CdCuF3 (P2/m)

CdCuF3 was derived from CaCuF3 (P2/m; itself a randomly generated crystal) by replacing Ca by Cd.

Method
PBE: plane-wave DFT (GPAW), gave the structure
HSE06+D3(BJ): hybrid DFT (VASP), at the PBE geometry
PET-MAD-S 1.6: machine-learned potential, relaxed for itself

Computing times, on virtual CPUs of a shared server
Method | k-points | One run
PBE (GPAW) | 7×7×5 | 4.3 min on 2 CPUs
HSE06+D3(BJ) (VASP) | 4×4×3 | not given
PET-MAD-S 1.6 | n/a | under 1 s on 1 CPU
One run is the wall time to compute the 5-atom cell from scratch, at fixed geometry with those k-points, plus any analysis of its bands, orbitals and charges, which differs between methods.

A machine-learned potential finds that this structure, once disturbed, distorts and gains at least 17 meV per atom.

Properties
Property | Method and value
Band gap (eV) | PBE gives 0.84, HSE06+D3(BJ) gives 2.38
Formation energy (eV/atom) | PBE gives −1.621, PET-MAD-S 1.6 gives −1.852
Volume per atom (Å³) | PBE gives 17.39, PET-MAD-S 1.6 gives 16.09
Harmonic-mean electron mass (m_e) | PBE gives 0.832
Highest TO phonon at Γ (cm⁻¹) | PBE gives 521, PET-MAD-S 1.6 gives 551

In PBE the gap is indirect; the valence edge is mainly Cu d; the conduction edge is mainly Cu d and Cd s. mBJ in the program VASP has no result, as it failed a test of convergence. G0W0@LDA in the program ABINIT has no result, as it failed a test of convergence.

Stability
At 0 K, PBE finds no imaginary vibration at the zone centre, though PET-MAD-S 1.6 finds almost no stiffness against one strain.

Structure
The crystal is monoclinic (P2/m). Its primitive cell in JSON:
{"lattice_angstrom": [[4.281, 0.0, 0.0541], [0.0, 3.5946, 0.0], [-1.5959, 0.0, 5.6288]], "species": ["F", "F", "F", "Cd", "Cu"], "fractional": [[0.5, 0.0, 0.0], [0.1109, 0.5, 0.2642], [0.8891, 0.5, 0.7358], [0.0, 0.0, 0.0], [0.5, 0.5, 0.5]]}